NaLiSc2Te4 (P4/mmm)

The formula and the starting structure were drawn at random, so another structure may well be more stable.

VASP relaxed the cell in PBE, with PBE PAW potentials (Li_sv, Na_pv, Sc_sv, Te), a 520 eV cutoff, Gaussian smearing of 0.1 eV. A copy was also relaxed with the machine-learned potential PET-OMat-S and SCAN (GPAW).

Computing times, on virtual CPUs of a shared server
Method | k-points | One run
PBE (VASP) | 6×6×6 | not given
SCAN (GPAW) | 6×6×6 | 4 min on 6 CPUs
PET-OMat-S | n/a | under 1 s on 1 CPU
One run is the wall time to compute the 8-atom cell from scratch, at fixed geometry with those k-points, plus any analysis of its bands, orbitals and charges, which differs between methods.

The density of states is a broadened average over interpolated bands, and can be 20% or more from the value at the Fermi level itself. The orbitals' densities at the program's own Fermi level add up to more than the PBE density of states. Two such values in three are over 10% too low, and some by half. A review of the runs doubts the density of states, as the average over energy may be far from the value at the Fermi level itself, and can even change the other way.

data_NaLiSc2Te4
_symmetry_space_group_name_H-M 'P4/mmm'
_symmetry_Int_Tables_number 123
_cell_length_a 6.032
_cell_length_b 6.032
_cell_length_c 5.854
_cell_angle_alpha 90
_cell_angle_beta 90
_cell_angle_gamma 90
loop_
_atom_site_label
_atom_site_fract_x
_atom_site_fract_y
_atom_site_fract_z
Li1 0 0 0.5
Na1 0.5 0.5 0.5
Sc1 0 0.5 0
Te1 0.5 0.5 0
Te2 0 0.5 0.5
Te3 0 0 0

Formation energy (eV/atom): PBE gives −1.030, PET-OMat-S gives −1.042, SCAN gives −1.172
Bulk modulus (GPa): PBE gives 46, PET-OMat-S gives 46
Density of states within 0.4 eV of E_F (states/eV per atom): PBE gives 0.22, SCAN gives 0.14
Shear modulus (GPa): PBE gives 25, PET-OMat-S gives 26

At 0 K, PBE finds no imaginary vibration at the zone centre.